Relaxed structures: Fd-3m Y2Ti2O7(110) on Fd-3m Gd2Sn2O7(110)

1 cell of Y2Ti2O7(110) on 1 of Gd2Sn2O7(110), with [1-10] along [1-10]; the film is strained by +3.5% and +3.5% in the plane and −2.2% along its normal. The learned potential PET-MAD placed the film on the substrate, for up to three pairs of terminations. DFT then relaxed up to 6 Å on each side of the interface, with the rest of the substrate held and the rest of the film rigid, and the same atoms of each slab alone.

The interface (20 Gd, 154 O, 20 Sn, 24 Ti and 24 Y atoms), relaxed in r2SCAN+rVV10:
242
Lattice="7.375 0 0 0 10.4299 0 0 0 53.76" pbc="T T F"
O 1.717 2.606 7.055
O 5.655 2.608 7.055
Sn 7.374 3.713 7.313
Gd 3.686 3.908 7.362
O 1.496 5.179 7.477
O 5.879 5.178 7.478
O 3.687 5.889 8.711
Sn 1.758 6.423 9.047
Sn 5.617 6.423 9.047
O 0 7.39 9.015
O 3.686 10.334 9.001
Gd 1.851 1.314 9.083
Gd 5.525 1.315 9.081
O 3.686 2.787 9.129
O 7.374 0.163 9.169
O -0.001 2.985 9.157
O 2.146 7.835 10.465
O 5.227 7.836 10.465
O 1.62 5.188 10.638
O 5.757 5.188 10.638
Sn 3.687 9.184 10.74
Gd 0 9.181 10.784
Sn 0.001 3.899 10.926
Gd 3.689 3.805 11.031
O 1.586 2.621 11.2
O 5.789 2.622 11.202
O 2.111 10.4 11.2
O 5.262 10.401 11.201
O 0 0.397 12.72
Sn 1.844 1.304 12.72
Sn 5.531 1.304 12.72
O 3.688 2.21 12.72
O 0 4.818 12.72
O 3.688 5.215 12.72
Gd 1.844 6.519 12.72
Gd 5.531 6.519 12.72
O 0 7.822 12.72
O 3.688 8.22 12.72
O 2.125 0 14.283
O 5.25 0 14.283
O 1.563 2.608 14.283
O 5.812 2.608 14.283
Sn 0 3.911 14.564
Gd 3.688 3.911 14.564
Gd 0 9.126 14.564
Sn 3.688 9.126 14.564
O 1.563 5.215 14.845
O 5.812 5.215 14.845
O 2.125 7.822 14.845
O 5.25 7.822 14.845
O 0 0 16.408
Gd 1.844 1.304 16.408
Gd 5.531 1.304 16.408
O 3.688 2.608 16.408
O 0 3.005 16.408
O 3.688 5.612 16.408
Sn 1.844 6.519 16.408
Sn 5.531 6.519 16.408
O 0 7.425 16.408
O 3.688 10.033 16.408
O 1.563 5.215 17.97
O 5.812 5.215 17.97
O 2.125 7.822 17.97
O 5.25 7.822 17.97
Sn 0 3.911 18.251
Gd 3.688 3.911 18.251
Gd 0 9.126 18.251
Sn 3.688 9.126 18.251
O 2.125 0 18.532
O 5.25 0 18.532
O 1.563 2.608 18.532
O 5.812 2.608 18.532
O 0 0.398 20.099
Sn 1.845 1.304 20.093
Sn 5.531 1.304 20.095
O 3.687 2.203 20.085
O 0.003 4.819 20.087
O 3.689 5.217 20.09
Gd 1.843 6.516 20.093
Gd 5.534 6.519 20.089
O 0.001 7.823 20.09
O 3.689 8.223 20.088
O 1.567 2.612 21.647
O 5.81 2.619 21.637
O 2.131 0.001 21.656
O 5.247 0.002 21.662
Sn 0.001 3.91 21.926
Gd 3.699 3.908 21.924
Sn 3.689 9.122 21.928
Gd 7.372 9.13 21.923
O 1.554 5.22 22.216
O 5.825 5.224 22.213
O 2.121 7.823 22.194
O 5.262 7.826 22.192
O 3.693 5.611 23.749
Gd 1.852 1.299 23.786
Gd 5.513 1.264 23.819
O 3.695 2.591 23.758
O 7.369 2.977 23.755
Sn 1.861 6.535 23.767
Sn 5.53 6.539 23.764
O 0.008 7.443 23.8
O 3.684 9.985 23.791
O 0.007 10.419 23.79
O 1.567 5.209 25.304
O 5.811 5.223 25.312
O 2.189 7.899 25.275
O 5.162 7.893 25.264
Gd 3.695 3.896 25.58
Sn 7.368 3.885 25.572
Y 0.157 9.138 25.563
Ti 3.698 9.189 25.565
O 2.194 0.019 25.903
O 5.12 0.055 25.906
O 1.573 2.57 25.858
O 5.814 2.568 25.89
O 7.362 0.442 27.319
Ti 5.66 1.231 27.345
Ti 1.998 1.367 27.348
Y 5.436 6.694 27.339
O 0 7.816 27.343
O 3.726 8.387 27.322
O 3.674 2.183 27.397
O 0.033 4.801 27.374
O 3.688 5.297 27.375
Y 1.764 6.423 27.416
O 1.381 2.589 28.71
O 2.183 0.02 28.781
O 5.138 0.026 28.754
O 5.892 2.626 28.768
Ti 0.037 3.93 29.078
Y 3.994 3.949 29.089
Ti 3.722 9.114 29.076
Y 0.254 9.171 29.067
O 5.882 5.24 29.41
O 1.443 5.256 29.438
O 2.191 7.831 29.378
O 5.099 7.802 29.414
O 7.354 0.074 30.812
Y 5.408 1.177 30.822
Y 1.73 1.463 30.82
O 3.665 2.586 30.805
O 0.056 3.16 30.831
O 3.679 5.67 30.835
Ti 1.985 6.473 30.842
Ti 5.676 6.593 30.838
O 7.36 7.424 30.817
O 3.726 9.931 30.823
O 1.493 5.236 32.253
O 5.873 5.234 32.251
O 2.188 7.846 32.251
O 5.18 7.846 32.25
Y 3.683 3.934 32.564
Ti 7.372 3.934 32.565
Ti 3.683 9.148 32.562
Y 7.371 9.148 32.562
O 2.183 0.018 32.876
O 5.182 0.02 32.875
O 1.493 2.633 32.877
O 5.876 2.632 32.877
O 7.371 0.496 34.306
Ti 1.839 1.324 34.305
Ti 5.528 1.325 34.305
O 3.683 2.155 34.303
O 7.37 4.742 34.305
O 3.684 5.278 34.305
Y 1.841 6.543 34.307
Y 5.527 6.541 34.306
O 7.371 7.805 34.306
O 3.685 8.343 34.305
O 2.185 0.019 35.735
O 5.181 0.021 35.737
O 1.492 2.631 35.734
O 5.875 2.631 35.736
Y 3.683 3.933 36.046
Ti 7.37 3.933 36.046
Ti 3.684 9.149 36.049
Y 7.37 9.149 36.048
O 1.494 5.235 36.359
O 5.871 5.233 36.36
O 2.189 7.847 36.361
O 5.181 7.848 36.361
O 7.372 0.063 37.789
Y 1.84 1.326 37.79
Y 5.529 1.328 37.791
O 3.684 2.59 37.79
O 7.373 3.128 37.789
O 3.684 5.711 37.79
Ti 1.84 6.54 37.79
Ti 5.526 6.539 37.789
O 7.371 7.37 37.788
O 3.682 9.957 37.789
O 1.493 5.236 39.221
O 5.873 5.234 39.219
O 2.188 7.846 39.22
O 5.18 7.846 39.219
Y 3.683 3.934 39.532
Ti 7.372 3.934 39.533
Ti 3.683 9.148 39.53
Y 7.371 9.148 39.53
O 2.183 0.018 39.844
O 5.182 0.02 39.843
O 1.493 2.633 39.846
O 5.876 2.632 39.845
Y 5.625 6.513 41.149
O 7.37 0.587 41.198
Ti 5.651 1.227 41.242
O 3.721 5.364 41.218
Ti 1.947 1.299 41.253
O 3.644 2.236 41.262
O 7.284 4.755 41.255
Y 2.046 6.846 41.336
O 3.708 8.398 41.325
O 0.021 7.884 41.372
O 2.194 0.09 42.708
O 5.141 0.08 42.709
O 1.45 2.663 42.658
O 5.857 2.657 42.673
Ti 7.329 3.813 42.837
Y 3.613 3.922 42.878
O 1.565 5.23 43.192
O 5.822 5.255 43.239
Y 7.35 9.01 43.4
Ti 3.69 9.346 43.361
O 2.219 7.945 43.565
O 5.151 8.04 43.754
Ti 1.765 6.293 44.642
Ti 5.631 6.387 44.649
O 7.331 0.26 44.733
Y 5.501 1.447 44.715
Y 1.77 1.454 44.727
O 3.638 2.84 44.739
O 7.362 3.21 44.657
O 0.028 7.138 44.703
O 3.688 5.816 44.763
O 3.645 10.373 44.873
O 1.511 5.219 46.145
O 5.829 5.39 46.204
Y 3.869 4.234 46.33
Ti 0.01 3.734 46.371
O 1.366 2.626 46.738
O 5.724 2.833 46.652

The strained slab of Fd-3m Y2Ti2O7(110) alone (84 O, 24 Ti and 24 Y atoms), relaxed in r2SCAN+rVV10:
132
Lattice="7.375 0 0 0 10.4299 0 0 0 34.56" pbc="T T F"
O 5.09 7.836 6.594
O 2.083 8.035 6.678
Ti 3.726 8.934 6.956
Y 0.228 9.445 6.997
O 5.246 0.007 7.175
O 2.187 0.142 7.18
O 0.004 5.167 8.457
O 0.042 0.555 8.592
O 3.676 5.465 8.605
Y 1.847 6.642 8.635
Y 5.493 6.678 8.593
O 7.365 8.04 8.586
Ti 1.977 1.149 8.732
Ti 5.489 1.081 8.662
O 3.731 1.902 8.67
O 3.717 8.413 8.676
O 5.962 2.78 9.57
O 1.495 2.747 9.771
Y 3.85 3.794 9.946
Ti 7.35 4.131 9.968
O 5.278 0.003 10.109
O 2.151 0.032 10.15
Y 7.364 9.153 10.432
Ti 3.693 9.015 10.488
O 5.843 5.239 10.602
O 1.408 5.338 10.637
O 5.18 7.845 10.663
O 2.208 7.874 10.652
Y 1.645 1.633 11.991
O 3.678 2.662 11.96
O 7.349 3.173 12.004
O 7.348 0.15 12.113
O 3.671 5.796 12.129
Ti 5.384 6.438 12.085
Ti 1.706 6.523 12.08
O 0.018 7.454 12.069
O 3.782 9.954 12.072
Y 5.45 1.3 12.186
O 1.492 5.233 13.484
O 5.872 5.231 13.482
O 2.187 7.843 13.482
O 5.179 7.843 13.481
Y 3.682 3.931 13.795
Ti 7.371 3.931 13.796
Ti 3.682 9.145 13.793
Y 7.37 9.145 13.793
O 2.182 0.015 14.107
O 5.181 0.017 14.106
O 1.492 2.63 14.108
O 5.875 2.629 14.108
O 7.37 0.493 15.537
Ti 1.838 1.321 15.536
Ti 5.527 1.322 15.536
O 3.682 2.152 15.534
O 7.369 4.739 15.536
O 3.683 5.275 15.536
Y 1.84 6.54 15.538
Y 5.526 6.538 15.537
O 7.37 7.802 15.537
O 3.684 8.34 15.536
O 2.184 0.016 16.966
O 5.18 0.018 16.968
O 1.491 2.628 16.965
O 5.874 2.628 16.966
Y 3.682 3.93 17.277
Ti 7.369 3.93 17.277
Ti 3.683 9.146 17.28
Y 7.37 9.146 17.279
O 1.493 5.232 17.59
O 5.87 5.23 17.591
O 2.188 7.844 17.592
O 5.18 7.845 17.592
O 7.371 0.06 19.02
Y 1.839 1.323 19.021
Y 5.528 1.325 19.022
O 3.683 2.587 19.021
O 7.372 3.125 19.02
O 3.683 5.708 19.021
Ti 1.839 6.537 19.02
Ti 5.525 6.536 19.02
O 7.37 7.367 19.019
O 3.681 9.954 19.02
O 5.872 5.231 20.45
O 5.179 7.843 20.45
O 1.492 5.233 20.452
O 2.187 7.843 20.451
Y 3.682 3.931 20.763
Ti 7.371 3.931 20.764
Ti 3.682 9.145 20.761
Y 7.37 9.145 20.761
O 2.182 0.015 21.075
O 5.181 0.017 21.074
O 1.492 2.63 21.076
O 5.875 2.629 21.076
O 7.369 0.584 22.429
O 3.72 5.361 22.449
Y 5.625 6.51 22.38
Ti 5.65 1.224 22.473
Ti 1.946 1.296 22.484
O 3.643 2.233 22.493
O 7.283 4.752 22.486
Y 2.045 6.843 22.567
O 0.019 7.881 22.603
O 3.707 8.395 22.556
O 2.193 0.088 23.939
O 5.14 0.077 23.94
O 1.449 2.66 23.889
O 5.856 2.654 23.904
Ti 7.328 3.81 24.068
Y 3.612 3.919 24.109
O 1.563 5.227 24.423
O 5.821 5.252 24.47
Y 7.349 9.007 24.63
Ti 3.689 9.343 24.592
O 2.218 7.942 24.796
O 5.15 8.037 24.985
Y 5.5 1.444 25.946
O 7.361 3.207 25.888
Ti 1.764 6.29 25.873
Ti 5.63 6.384 25.88
O 0.027 7.135 25.934
O 7.33 0.258 25.964
Y 1.769 1.451 25.958
O 3.637 2.837 25.97
O 3.687 5.813 25.994
O 3.644 10.37 26.104
O 1.51 5.216 27.375
O 5.828 5.387 27.435
Ti 0.009 3.731 27.602
Y 3.868 4.232 27.56
O 5.724 2.83 27.883
O 1.365 2.624 27.969
